Relaxed structures from a DFT study of P substituting for Ir at the metastable form of the coincidence interface of IrAl(110) with O-terminated α-quartz SiO2(0001)

They can include metastable forms and reference structures, such as a clean host or a free molecule. Learned potentials proposed many of the starting structures, and made any amorphous part.

A slab (Al63Ir62O72PSi30), relaxed in r2SCAN with the first 38 atoms held:
228
Lattice="0 8.4671 0 -14.9678 0 0 0 0 36.99" pbc="T T F"
Si -12.256 1.557 15.006
Si -9.775 5.786 15.06
Si -14.774 5.717 15.226
Si -7.332 1.705 15.258
Si -2.222 1.683 15.301
Si -4.748 5.97 15.283
O -13.635 0.93 15.491
O -1.036 4.882 15.821
O -11.019 5.281 15.92
O -5.954 1.797 16.132
O -8.52 5.962 16.1
O -3.39 6.124 16.163
O -8.517 1.455 16.341
O -11.308 1.643 16.339
O -3.344 1.231 16.429
O -0.981 1.627 16.401
O -5.862 5.511 16.428
O -13.757 5.891 16.5
Al -14.227 0.885 17.113
Al -2.142 5.131 17.144
Al -4.931 0.855 17.307
Al -7.631 5.021 17.32
Al -10.831 0.613 17.726
Al -10.921 5.033 17.654
Al -1.972 0.691 17.846
Al -7.91 0.736 17.88
Al -13.835 4.81 17.919
Ir -12.252 2.88 18.032
Al -4.904 4.964 17.968
Ir -9.26 7.102 18.038
Ir -6.34 2.924 18.108
Ir -0.523 2.973 18.095
Ir -9.247 3.054 18.079
Ir -3.344 3.057 18.126
Ir -12.515 7.248 18.087
Ir -3.443 7.165 18.106
Ir -0.326 7.245 18.101
Ir -6.288 7.28 18.102
O -8.824 2.95 6.506
O -11.392 7.229 6.534
O -6.11 7.229 6.501
O -13.98 2.891 6.639
O -3.603 3.047 6.624
O -1.385 7.302 6.613
O -4.642 2.224 7.546
O -7.113 6.479 7.522
O -9.7 2.215 7.646
O -12.213 6.388 7.64
O -2.298 6.429 7.617
O -14.85 2.108 7.749
Si -8.728 3.461 8.037
Si -6.167 7.693 8.048
Si -11.304 7.66 8.09
Si -13.901 3.357 8.186
Si -3.752 3.423 8.189
Si -1.386 7.647 8.193
O -6.808 0.611 8.499
O -9.346 4.845 8.512
O -12.012 0.504 8.648
O -14.561 4.716 8.692
O -4.455 4.764 8.683
O -2.09 0.482 8.781
O -7.455 3.126 8.972
O -9.993 7.356 8.985
O -12.625 3.029 9.114
O -4.999 7.323 9.098
O -0.147 7.265 9.15
O -2.618 3.027 9.269
Si -6.961 1.736 9.637
Si -9.466 5.977 9.651
Si -12.071 1.655 9.773
Si -14.562 5.889 9.797
Si -4.508 5.941 9.778
Si -2.111 1.628 9.909
O -10.604 1.927 10.388
O -5.556 2.003 10.4
O -13.077 6.159 10.363
O -8.034 6.236 10.363
O -3.052 6.182 10.439
O -0.649 1.858 10.547
O -8.053 1.228 10.71
O -10.537 5.472 10.751
O -13.093 1.179 10.94
O -5.548 5.531 10.949
O -0.586 5.447 11.01
O -3.146 1.181 11.079
Si -9.484 1.393 11.428
Si -11.975 5.678 11.449
Si -7.043 5.706 11.53
Si -4.63 1.5 11.63
Si -2.053 5.719 11.625
Si -14.514 1.445 11.659
O -9.899 8.419 12.018
O -12.429 4.273 12.091
O -7.537 4.278 12.092
O -5.271 0.189 12.313
O -2.616 4.385 12.344
O -0.013 0.11 12.438
O -9.353 2.459 12.633
O -11.878 6.805 12.599
O -14.394 2.654 12.72
O -1.997 6.886 12.737
O -4.546 2.649 12.765
O -7.025 6.765 12.758
Si -10.857 7.893 13.213
Si -13.338 3.732 13.31
Si -8.475 3.653 13.253
Si -6.181 7.951 13.445
Si -3.586 3.739 13.456
Si -1.027 7.922 13.506
O -11.646 0.684 13.802
O -9.443 4.783 13.838
O -14.136 4.961 13.961
O -7.189 0.518 14.16
O -1.986 0.582 14.169
O -4.539 4.838 14.159
O -12.412 3.055 14.429
O -9.994 7.245 14.398
O -7.553 3.094 14.463
O -2.669 3.042 14.6
O -5.191 7.35 14.589
O -0.246 7.177 14.692
Ir -9.37 0.668 20.047
Al -13.837 2.77 19.974
Al -10.835 2.795 20.017
Ir -12.359 4.906 20.049
Al -10.861 7.019 19.959
Al -1.873 7.023 20.028
Ir -12.336 0.676 20.072
Ir -6.379 0.693 20.11
Ir -3.389 0.687 20.083
Ir -0.401 0.718 20.083
Al -7.856 2.809 20.063
Al -4.87 2.786 20.084
Al -1.902 2.82 20.114
Ir -9.376 4.923 20.077
Ir -6.379 4.922 20.097
Ir -3.374 4.941 20.139
Ir -0.379 4.913 20.071
Al -13.872 7.043 20.096
Al -7.859 7.014 20.058
Al -4.878 7.048 20.112
Al -13.845 0.692 22.118
Al -10.869 0.678 22.12
Al -7.867 0.683 22.147
Al -1.894 0.692 22.129
Al -13.871 4.913 22.127
Al -10.856 4.919 22.126
Al -7.886 4.924 22.146
Al -4.884 0.691 22.167
Ir -12.355 2.803 22.161
Ir -9.368 2.783 22.17
Ir -6.372 2.806 22.21
Ir -3.393 2.804 22.217
Ir -0.381 2.803 22.181
Al -4.874 4.925 22.171
Al -1.87 4.924 22.173
Ir -12.353 7.013 22.17
Ir -9.376 7.038 22.181
Ir -6.38 7.029 22.207
Ir -3.375 7.036 22.217
Ir -0.395 7.038 22.176
Ir -12.346 0.671 24.243
Ir -0.384 0.677 24.222
Ir -9.37 0.669 24.271
Ir -6.372 0.681 24.289
Ir -3.388 0.681 24.283
Al -13.855 2.797 24.266
Al -10.85 2.792 24.273
Al -7.879 2.794 24.27
Al -1.886 2.804 24.291
Ir -12.366 4.9 24.267
Ir -9.373 4.914 24.264
Ir -6.377 4.919 24.287
Ir -3.368 4.913 24.317
Ir -0.388 4.912 24.282
Al -13.863 7.021 24.262
Al -10.876 7.025 24.299
Al -7.873 7.041 24.305
Al -4.876 7.034 24.315
Al -1.876 7.026 24.308
Al -4.867 2.804 24.356
Al -13.833 0.666 26.325
Al -1.893 0.675 26.349
Ir -12.34 2.757 26.341
Ir -0.388 2.775 26.318
Ir -0.368 7.042 26.349
Al -10.851 0.665 26.426
Al -7.872 0.675 26.446
Ir -9.347 2.783 26.363
Ir -6.43 2.796 26.369
Ir -3.352 2.781 26.434
Al -13.89 4.91 26.444
Al -10.895 4.907 26.384
Al -7.882 4.936 26.383
Al -4.873 4.925 26.412
Ir -12.392 7.031 26.366
Ir -9.388 7.042 26.376
Ir -3.365 7.044 26.386
Ir -6.363 7.062 26.387
Al -4.875 0.691 26.466
Al -1.829 4.892 26.581
Ir -0.375 0.717 28.336
Ir -9.372 4.984 28.389
Ir -6.451 5.043 28.413
Ir -12.393 0.616 28.493
Ir -9.408 0.608 28.536
Ir -6.32 0.652 28.55
Ir -3.265 0.727 28.518
Al -13.759 2.669 28.46
Al -5.082 2.914 28.482
Ir -12.41 4.789 28.45
Ir -3.481 4.967 28.497
Al -10.96 6.917 28.545
Al -10.756 2.82 28.551
Al -1.827 6.963 28.568
Al -7.883 7.087 28.639
Al -4.831 7.068 28.644
Ir -7.909 2.794 28.819
Ir -1.265 3.34 28.84
Ir -14.182 6.798 28.804
P -14.634 4.767 29.407
Al -14.054 0.154 30.437
Al -10.915 0.602 30.438
Al -4.783 1.136 30.429
Al -1.575 1.349 30.389
Al -3.257 3.396 30.414
Al -7.908 4.583 30.357

A slab (Al63Ir63O72Si30), relaxed in r2SCAN with the first 38 atoms held:
228
Lattice="0 8.4671 0 -14.9678 0 0 0 0 36.99" pbc="T T F"
Si -12.256 1.557 15.006
Si -9.775 5.786 15.06
Si -14.774 5.717 15.226
Si -7.332 1.705 15.258
Si -2.222 1.683 15.301
Si -4.748 5.97 15.283
O -13.635 0.93 15.491
O -1.036 4.882 15.821
O -11.019 5.281 15.92
O -5.954 1.797 16.132
O -8.52 5.962 16.1
O -3.39 6.124 16.163
O -8.517 1.455 16.341
O -11.308 1.643 16.339
O -3.344 1.231 16.429
O -0.981 1.627 16.401
O -5.862 5.511 16.428
O -13.757 5.891 16.5
Al -14.227 0.885 17.113
Al -2.142 5.131 17.144
Al -4.931 0.855 17.307
Al -7.631 5.021 17.32
Al -10.831 0.613 17.726
Al -10.921 5.033 17.654
Al -1.972 0.691 17.846
Al -7.91 0.736 17.88
Al -13.835 4.81 17.919
Ir -12.252 2.88 18.032
Al -4.904 4.964 17.968
Ir -9.26 7.102 18.038
Ir -6.34 2.924 18.108
Ir -0.523 2.973 18.095
Ir -9.247 3.054 18.079
Ir -3.344 3.057 18.126
Ir -12.515 7.248 18.087
Ir -3.443 7.165 18.106
Ir -0.326 7.245 18.101
Ir -6.288 7.28 18.102
O -8.825 2.954 6.512
O -11.393 7.234 6.539
O -6.115 7.228 6.51
O -13.98 2.896 6.644
O -3.604 3.052 6.63
O -1.389 7.298 6.622
O -7.119 6.482 7.533
O -4.645 2.23 7.551
O -12.215 6.393 7.646
O -2.302 6.429 7.629
O -9.701 2.217 7.651
O -14.85 2.113 7.755
Si -8.73 3.464 8.043
Si -11.305 7.664 8.095
Si -6.172 7.696 8.056
Si -13.901 3.362 8.191
Si -3.754 3.428 8.194
Si -1.39 7.65 8.2
O -6.808 0.617 8.503
O -9.351 4.848 8.519
O -12.013 0.508 8.655
O -14.559 4.723 8.695
O -4.455 4.771 8.688
O -2.091 0.489 8.782
O -7.458 3.131 8.98
O -9.994 7.36 8.991
O -12.625 3.034 9.12
O -5.005 7.327 9.108
O -0.153 7.269 9.161
O -2.623 3.032 9.276
Si -6.964 1.74 9.643
Si -9.469 5.98 9.657
Si -12.073 1.66 9.779
Si -14.566 5.892 9.804
Si -4.511 5.945 9.785
Si -2.115 1.632 9.913
O -10.606 1.933 10.395
O -5.559 2.009 10.407
O -13.082 6.166 10.372
O -8.038 6.238 10.37
O -3.057 6.19 10.448
O -0.653 1.863 10.552
O -8.055 1.228 10.715
O -10.542 5.475 10.755
O -13.095 1.183 10.945
O -0.591 5.443 11.013
O -5.552 5.529 10.954
O -3.149 1.179 11.082
Si -9.486 1.392 11.432
Si -11.98 5.678 11.455
Si -7.046 5.704 11.535
Si -4.633 1.498 11.633
Si -2.058 5.717 11.63
Si -14.518 1.444 11.662
O -9.904 8.416 12.017
O -12.436 4.271 12.089
O -7.541 4.274 12.093
O -5.278 0.183 12.307
O -2.625 4.38 12.34
O -0.018 0.106 12.434
O -9.353 2.453 12.641
O -11.88 6.8 12.609
O -14.398 2.65 12.729
O -1.998 6.878 12.747
O -4.548 2.639 12.776
O -7.027 6.759 12.766
Si -10.858 7.892 13.216
Si -13.341 3.73 13.312
Si -8.477 3.651 13.256
Si -6.183 7.949 13.446
Si -3.589 3.736 13.458
Si -1.028 7.919 13.508
O -11.645 0.684 13.804
O -9.445 4.782 13.838
O -14.138 4.959 13.962
O -7.189 0.519 14.16
O -1.985 0.583 14.168
O -4.54 4.838 14.159
O -12.411 3.055 14.429
O -9.991 7.245 14.399
O -7.552 3.096 14.466
O -2.669 3.044 14.602
O -5.19 7.351 14.59
O -0.243 7.179 14.695
Ir -9.372 0.67 20.045
Al -13.837 2.769 19.976
Al -10.837 2.796 20.018
Al -10.862 7.019 19.958
Al -1.872 7.023 20.028
Ir -12.338 0.676 20.074
Ir -6.378 0.695 20.108
Ir -3.387 0.688 20.082
Ir -0.401 0.718 20.086
Al -7.857 2.81 20.062
Al -4.868 2.787 20.083
Al -1.9 2.821 20.116
Ir -12.361 4.905 20.052
Ir -9.378 4.923 20.076
Ir -6.378 4.923 20.094
Ir -3.371 4.941 20.138
Ir -0.378 4.912 20.075
Al -13.873 7.043 20.097
Al -7.858 7.015 20.055
Al -4.877 7.049 20.11
Al -13.846 0.693 22.121
Al -10.871 0.68 22.12
Al -7.868 0.686 22.142
Al -1.894 0.693 22.13
Al -13.872 4.912 22.132
Al -10.86 4.919 22.128
Al -7.885 4.926 22.14
Al -4.883 0.692 22.164
Ir -12.359 2.802 22.168
Ir -9.37 2.786 22.169
Ir -6.372 2.808 22.205
Ir -3.39 2.805 22.218
Ir -0.379 2.801 22.19
Al -4.872 4.927 22.167
Al -1.868 4.924 22.176
Ir -12.355 7.013 22.172
Ir -9.377 7.04 22.176
Ir -6.379 7.031 22.202
Ir -3.374 7.037 22.214
Ir -0.395 7.037 22.18
Ir -12.349 0.672 24.249
Ir -0.385 0.673 24.23
Ir -9.37 0.676 24.264
Ir -6.374 0.684 24.283
Ir -3.387 0.681 24.28
Al -13.856 2.799 24.287
Al -10.856 2.794 24.279
Al -7.877 2.797 24.261
Al -4.871 2.806 24.346
Al -1.884 2.805 24.3
Ir -12.371 4.898 24.275
Ir -9.369 4.917 24.256
Ir -6.376 4.924 24.281
Ir -3.369 4.915 24.314
Ir -0.387 4.913 24.294
Al -13.861 7.018 24.265
Al -10.872 7.027 24.289
Al -7.871 7.046 24.297
Al -4.875 7.037 24.31
Al -1.879 7.025 24.308
Al -13.848 0.679 26.32
Ir -0.392 2.78 26.346
Al -10.845 0.677 26.414
Al -7.875 0.681 26.446
Al -1.891 0.678 26.351
Ir -12.334 2.773 26.374
Ir -9.337 2.789 26.356
Ir -6.433 2.798 26.362
Ir -3.371 2.776 26.421
Al -10.874 4.911 26.353
Al -7.874 4.942 26.373
Al -4.874 4.927 26.41
Ir -12.388 7.031 26.365
Ir -3.368 7.044 26.385
Ir -0.371 7.031 26.364
Ir -9.382 7.054 26.363
Ir -6.363 7.069 26.383
Al -4.885 0.692 26.455
Al -13.904 4.902 26.495
Al -1.851 4.886 26.572
Ir -12.419 0.64 28.445
Ir -0.383 0.734 28.357
Ir -12.319 4.886 28.449
Ir -9.362 5 28.369
Ir -6.454 5.055 28.409
Ir -9.429 0.622 28.543
Ir -6.327 0.657 28.547
Ir -3.277 0.73 28.498
Al -13.749 2.738 28.536
Al -10.721 2.845 28.545
Al -5.093 2.918 28.474
Ir -3.495 4.97 28.51
Al -10.913 6.968 28.548
Al -1.816 6.959 28.554
Al -7.884 7.101 28.633
Al -4.836 7.074 28.642
Ir -14.019 6.856 28.727
Ir -7.905 2.805 28.823
Ir -1.367 3.284 28.867
Ir -14.611 4.714 29.671
Al -13.99 0.12 30.437
Al -10.984 0.657 30.439
Al -4.787 1.123 30.42
Al -1.623 1.327 30.394
Al -3.3 3.392 30.438
Al -7.913 4.597 30.356

A slab (Al63Ir62O72PSi30), relaxed in r2SCAN with the first 38 atoms held:
228
Lattice="0 8.4671 0 -14.9678 0 0 0 0 36.99" pbc="T T F"
Si -12.256 1.557 15.006
Si -9.775 5.786 15.06
Si -14.774 5.717 15.226
Si -7.332 1.705 15.258
Si -2.222 1.683 15.301
Si -4.748 5.97 15.283
O -13.635 0.93 15.491
O -1.036 4.882 15.821
O -11.019 5.281 15.92
O -5.954 1.797 16.132
O -8.52 5.962 16.1
O -3.39 6.124 16.163
O -8.517 1.455 16.341
O -11.308 1.643 16.339
O -3.344 1.231 16.429
O -0.981 1.627 16.401
O -5.862 5.511 16.428
O -13.757 5.891 16.5
Al -14.227 0.885 17.113
Al -2.142 5.131 17.144
Al -4.931 0.855 17.307
Al -7.631 5.021 17.32
Al -10.831 0.613 17.726
Al -10.921 5.033 17.654
Al -1.972 0.691 17.846
Al -7.91 0.736 17.88
Al -13.835 4.81 17.919
Ir -12.252 2.88 18.032
Al -4.904 4.964 17.968
Ir -9.26 7.102 18.038
Ir -6.34 2.924 18.108
Ir -0.523 2.973 18.095
Ir -9.247 3.054 18.079
Ir -3.344 3.057 18.126
Ir -12.515 7.248 18.087
Ir -3.443 7.165 18.106
Ir -0.326 7.245 18.101
Ir -6.288 7.28 18.102
O -8.826 2.95 6.508
O -11.391 7.232 6.534
O -6.111 7.229 6.503
O -13.981 2.891 6.639
O -3.605 3.046 6.625
O -1.387 7.3 6.615
O -4.644 2.223 7.548
O -7.115 6.478 7.522
O -9.701 2.214 7.648
O -12.212 6.389 7.641
O -2.299 6.428 7.621
O -14.849 2.109 7.752
Si -8.729 3.461 8.039
Si -11.303 7.661 8.091
Si -6.17 7.692 8.05
Si -13.899 3.358 8.186
Si -3.753 3.422 8.19
Si -1.387 7.647 8.194
O -6.81 0.61 8.501
O -9.348 4.845 8.515
O -12.012 0.504 8.652
O -14.558 4.717 8.691
O -4.457 4.764 8.684
O -2.09 0.483 8.781
O -7.456 3.126 8.974
O -9.991 7.357 8.985
O -12.622 3.03 9.113
O -5.002 7.322 9.101
O -0.147 7.266 9.151
O -2.62 3.027 9.27
Si -6.962 1.736 9.639
Si -9.466 5.978 9.652
Si -12.07 1.657 9.774
Si -14.562 5.89 9.797
Si -4.509 5.94 9.78
Si -2.112 1.628 9.909
O -10.602 1.929 10.389
O -5.556 2.003 10.4
O -13.077 6.161 10.364
O -8.033 6.236 10.363
O -3.053 6.182 10.439
O -0.65 1.858 10.548
O -8.052 1.229 10.714
O -10.537 5.475 10.753
O -13.092 1.184 10.941
O -0.586 5.445 11.008
O -5.548 5.529 10.951
O -3.146 1.179 11.079
Si -9.484 1.392 11.43
Si -11.976 5.678 11.451
Si -7.043 5.705 11.531
Si -4.63 1.499 11.63
Si -2.053 5.719 11.625
Si -14.514 1.446 11.66
O -9.901 8.418 12.017
O -12.43 4.272 12.09
O -7.54 4.276 12.091
O -5.273 0.188 12.311
O -2.616 4.386 12.345
O -0.01 0.111 12.439
O -9.354 2.456 12.636
O -11.879 6.804 12.602
O -14.396 2.656 12.722
O -1.995 6.888 12.734
O -4.545 2.648 12.765
O -7.025 6.763 12.76
Si -10.857 7.893 13.214
Si -13.339 3.732 13.31
Si -8.476 3.652 13.254
Si -6.181 7.951 13.445
Si -3.586 3.739 13.456
Si -1.026 7.922 13.505
O -11.646 0.685 13.802
O -9.444 4.783 13.838
O -14.135 4.962 13.961
O -7.189 0.518 14.16
O -1.986 0.582 14.169
O -4.54 4.838 14.159
O -12.413 3.055 14.429
O -9.993 7.245 14.399
O -7.552 3.094 14.463
O -2.669 3.042 14.6
O -5.19 7.35 14.589
O -0.246 7.177 14.693
Ir -9.374 0.67 20.045
Al -13.837 2.767 19.976
Al -10.836 2.796 20.019
Ir -12.359 4.908 20.048
Al -10.863 7.021 19.959
Al -1.871 7.024 20.029
Ir -12.34 0.677 20.08
Ir -6.374 0.692 20.108
Ir -3.382 0.685 20.086
Ir -0.399 0.716 20.09
Al -7.856 2.806 20.062
Al -4.867 2.782 20.083
Al -1.898 2.815 20.116
Ir -9.375 4.923 20.073
Ir -6.38 4.92 20.09
Ir -3.37 4.939 20.133
Ir -0.376 4.912 20.074
Al -13.871 7.047 20.099
Al -7.86 7.016 20.055
Al -4.875 7.048 20.109
Al -13.85 0.692 22.144
Al -10.882 0.682 22.129
Al -7.87 0.684 22.135
Al -13.866 4.913 22.118
Al -10.85 4.921 22.117
Al -7.885 4.921 22.14
Al -4.865 0.687 22.172
Al -1.887 0.689 22.15
Ir -12.357 2.807 22.169
Ir -9.368 2.784 22.169
Ir -6.369 2.798 22.205
Ir -3.386 2.798 22.216
Ir -0.377 2.786 22.193
Al -4.881 4.919 22.152
Al -1.867 4.92 22.159
Ir -12.354 7.016 22.177
Ir -9.379 7.042 22.174
Ir -6.377 7.028 22.197
Ir -3.371 7.032 22.213
Ir -0.392 7.047 22.183
Ir -0.38 4.908 24.247
Ir -12.362 0.685 24.275
Ir -9.374 0.677 24.257
Ir -6.369 0.673 24.27
Ir -3.369 0.671 24.307
Ir -0.388 0.672 24.294
Al -13.853 2.791 24.284
Al -10.849 2.794 24.279
Al -7.871 2.799 24.273
Al -1.882 2.784 24.303
Ir -12.354 4.907 24.26
Ir -9.37 4.918 24.254
Ir -6.373 4.909 24.275
Ir -3.378 4.901 24.282
Al -13.861 7.037 24.274
Al -10.881 7.041 24.297
Al -7.875 7.031 24.286
Al -4.872 7.029 24.302
Al -1.873 7.032 24.307
Al -4.866 2.787 24.35
Ir -0.385 2.823 26.34
Al -10.854 0.69 26.423
Al -7.876 0.67 26.356
Al -4.895 0.673 26.435
Ir -12.335 2.786 26.366
Ir -9.341 2.804 26.364
Ir -6.411 2.784 26.381
Ir -3.364 2.761 26.43
Al -13.817 4.925 26.371
Al -10.865 4.932 26.368
Al -7.872 4.926 26.387
Al -4.866 4.902 26.399
Al -1.93 4.901 26.403
Ir -9.386 7.049 26.354
Ir -6.364 7.033 26.362
Ir -3.366 7.036 26.371
Ir -0.378 6.999 26.362
Ir -12.393 7.073 26.385
Al -13.903 0.678 26.464
Al -1.824 0.694 26.56
Ir -0.398 4.862 28.397
Ir -12.349 4.953 28.434
Ir -9.36 5.019 28.404
Ir -6.402 4.986 28.411
Ir -9.338 0.626 28.455
Ir -6.438 0.616 28.462
Ir -3.478 0.627 28.534
Al -13.735 2.918 28.498
Al -4.987 2.869 28.544
Ir -3.366 4.914 28.485
Al -10.919 7.028 28.55
Ir -12.327 0.799 28.561
Al -10.738 2.907 28.568
Al -4.856 6.96 28.599
Al -7.873 7.051 28.619
Al -1.845 7.071 28.562
Ir -1.224 2.18 28.828
Ir -7.895 2.784 28.843
Ir -14.159 7.257 28.773
P -14.598 0.786 29.501
Al -1.829 4.213 30.258
Al -13.856 5.399 30.317
Al -10.712 0.692 30.41
Al -7.885 4.587 30.363
Al -5.204 0.787 30.472
Al -2.935 1.891 30.624

A slab (Al63Ir62O72PSi30), relaxed in r2SCAN with the first 38 atoms held:
228
Lattice="0 8.4671 0 -14.9678 0 0 0 0 36.99" pbc="T T F"
Si -12.256 1.557 15.006
Si -9.775 5.786 15.06
Si -14.774 5.717 15.226
Si -7.332 1.705 15.258
Si -2.222 1.683 15.301
Si -4.748 5.97 15.283
O -13.635 0.93 15.491
O -1.036 4.882 15.821
O -11.019 5.281 15.92
O -5.954 1.797 16.132
O -8.52 5.962 16.1
O -3.39 6.124 16.163
O -8.517 1.455 16.341
O -11.308 1.643 16.339
O -3.344 1.231 16.429
O -0.981 1.627 16.401
O -5.862 5.511 16.428
O -13.757 5.891 16.5
Al -14.227 0.885 17.113
Al -2.142 5.131 17.144
Al -4.931 0.855 17.307
Al -7.631 5.021 17.32
Al -10.831 0.613 17.726
Al -10.921 5.033 17.654
Al -1.972 0.691 17.846
Al -7.91 0.736 17.88
Al -13.835 4.81 17.919
Ir -12.252 2.88 18.032
Al -4.904 4.964 17.968
Ir -9.26 7.102 18.038
Ir -6.34 2.924 18.108
Ir -0.523 2.973 18.095
Ir -9.247 3.054 18.079
Ir -3.344 3.057 18.126
Ir -12.515 7.248 18.087
Ir -3.443 7.165 18.106
Ir -0.326 7.245 18.101
Ir -6.288 7.28 18.102
O -8.825 2.951 6.512
O -11.388 7.235 6.537
O -6.11 7.223 6.508
O -13.978 2.888 6.642
O -3.599 3.045 6.629
O -1.383 7.296 6.617
O -4.642 2.221 7.546
O -7.116 6.474 7.526
O -9.701 2.212 7.65
O -12.209 6.391 7.643
O -2.297 6.426 7.623
O -14.847 2.109 7.756
Si -8.73 3.458 8.044
Si -11.3 7.662 8.095
Si -6.171 7.688 8.054
Si -13.896 3.359 8.188
Si -3.754 3.42 8.194
Si -1.386 7.645 8.196
O -6.811 0.607 8.503
O -9.351 4.841 8.523
O -12.009 0.504 8.657
O -14.554 4.719 8.691
O -4.462 4.759 8.687
O -2.09 0.483 8.78
O -7.457 3.122 8.979
O -9.988 7.356 8.988
O -12.619 3.031 9.115
O -5.004 7.318 9.106
O -0.148 7.266 9.156
O -2.623 3.024 9.276
Si -6.961 1.732 9.642
Si -9.463 5.978 9.657
Si -12.067 1.659 9.777
Si -14.558 5.89 9.799
Si -4.509 5.936 9.783
Si -2.112 1.625 9.911
O -10.598 1.933 10.391
O -5.553 1.999 10.399
O -13.073 6.161 10.364
O -8.027 6.235 10.363
O -3.049 6.174 10.436
O -0.649 1.853 10.549
O -8.049 1.225 10.72
O -10.532 5.481 10.763
O -13.088 1.188 10.946
O -0.581 5.443 11.01
O -5.544 5.528 10.96
O -3.144 1.173 11.082
Si -9.483 1.391 11.432
Si -11.975 5.679 11.454
Si -7.041 5.703 11.534
Si -4.628 1.497 11.63
Si -2.049 5.718 11.625
Si -14.512 1.448 11.662
O -9.905 8.415 12.014
O -12.43 4.271 12.089
O -7.541 4.274 12.091
O -5.272 0.188 12.314
O -0.003 0.112 12.445
O -2.609 4.388 12.351
O -9.351 2.45 12.643
O -11.884 6.802 12.609
O -14.4 2.66 12.722
O -1.993 6.894 12.728
O -4.543 2.651 12.761
O -7.025 6.761 12.763
Si -10.859 7.892 13.215
Si -13.339 3.734 13.31
Si -8.476 3.651 13.255
Si -6.182 7.95 13.446
Si -3.585 3.74 13.456
Si -1.025 7.924 13.505
O -11.642 0.688 13.802
O -9.444 4.783 13.837
O -14.132 4.967 13.96
O -7.191 0.518 14.159
O -1.986 0.584 14.167
O -4.54 4.84 14.157
O -12.415 3.055 14.43
O -9.992 7.245 14.399
O -7.551 3.096 14.465
O -2.672 3.043 14.603
O -5.191 7.352 14.592
O -0.251 7.176 14.695
Ir -9.373 0.669 20.049
Al -13.832 2.768 19.977
Al -10.834 2.795 20.021
Al -10.861 7.02 19.957
Al -1.872 7.024 20.024
Ir -12.334 0.679 20.082
Ir -6.381 0.694 20.11
Ir -3.389 0.687 20.081
Ir -0.396 0.719 20.088
Al -7.861 2.806 20.065
Al -4.872 2.785 20.082
Al -1.899 2.818 20.114
Ir -12.356 4.905 20.053
Ir -9.375 4.922 20.078
Ir -6.385 4.92 20.093
Ir -3.373 4.94 20.131
Ir -0.374 4.912 20.073
Al -13.866 7.046 20.095
Al -7.861 7.015 20.053
Al -4.88 7.048 20.106
Al -13.838 0.696 22.129
Al -10.869 0.682 22.134
Al -7.876 0.685 22.145
Al -1.894 0.694 22.127
Al -13.858 4.911 22.118
Al -10.845 4.917 22.123
Al -7.89 4.919 22.15
Al -4.888 4.922 22.148
Al -4.88 0.689 22.165
Ir -12.35 2.804 22.184
Ir -9.37 2.782 22.185
Ir -6.377 2.801 22.211
Ir -3.392 2.802 22.213
Ir -0.374 2.797 22.194
Al -1.869 4.923 22.154
Ir -12.348 7.015 22.178
Ir -9.375 7.04 22.18
Ir -6.386 7.028 22.199
Ir -3.377 7.035 22.203
Ir -0.388 7.045 22.176
Ir -12.348 0.672 24.284
Ir -9.37 0.673 24.288
Ir -6.382 0.675 24.281
Ir -3.381 0.673 24.284
Ir -0.385 0.678 24.252
Al -13.851 2.796 24.288
Al -10.851 2.79 24.314
Al -7.876 2.795 24.293
Al -4.875 2.794 24.346
Al -1.887 2.796 24.289
Ir -12.343 4.909 24.276
Ir -9.373 4.912 24.277
Ir -6.377 4.912 24.283
Ir -3.384 4.911 24.273
Ir -0.377 4.921 24.258
Al -13.845 7.033 24.259
Al -10.852 7.033 24.288
Al -7.88 7.033 24.299
Al -4.89 7.032 24.288
Al -1.884 7.035 24.28
Al -13.882 0.725 26.346
Al -13.818 4.875 26.341
Ir -3.389 7.039 26.349
Ir -0.351 7.029 26.332
Al -7.858 0.677 26.449
Al -4.915 0.694 26.413
Al -1.847 0.682 26.389
Ir -12.357 2.785 26.421
Ir -9.343 2.79 26.394
Ir -6.405 2.793 26.392
Ir -3.348 2.783 26.416
Ir -0.398 2.821 26.371
Al -10.873 4.912 26.432
Al -7.876 4.926 26.391
Al -4.864 4.902 26.412
Al -1.913 4.92 26.369
Ir -12.395 7.038 26.413
Ir -9.388 7.044 26.381
Ir -6.371 7.04 26.376
Al -10.851 0.686 26.453
Ir -0.347 5.072 28.349
Ir -3.369 0.664 28.418
Ir -9.327 4.969 28.426
Ir -6.41 4.974 28.414
P -13.85 7.064 28.405
Ir -0.387 0.454 28.46
Ir -12.421 0.632 28.482
Ir -9.382 0.614 28.529
Ir -3.302 4.925 28.461
Ir -12.491 4.972 28.519
Ir -6.294 0.612 28.556
Al -13.981 2.727 28.593
Al -10.802 2.892 28.568
Al -4.937 2.875 28.57
Al -10.817 6.944 28.595
Al -4.862 6.942 28.572
Al -1.996 7.014 28.563
Al -7.85 7.066 28.646
Ir -7.859 2.738 28.869
Ir -1.694 2.782 28.896
Al -10.913 0.684 30.368
Al -7.855 4.531 30.39
Al -1.692 4.627 30.429
Al -4.78 0.652 30.503
Al -1.984 1 30.452
Al -13.952 4.98 30.564
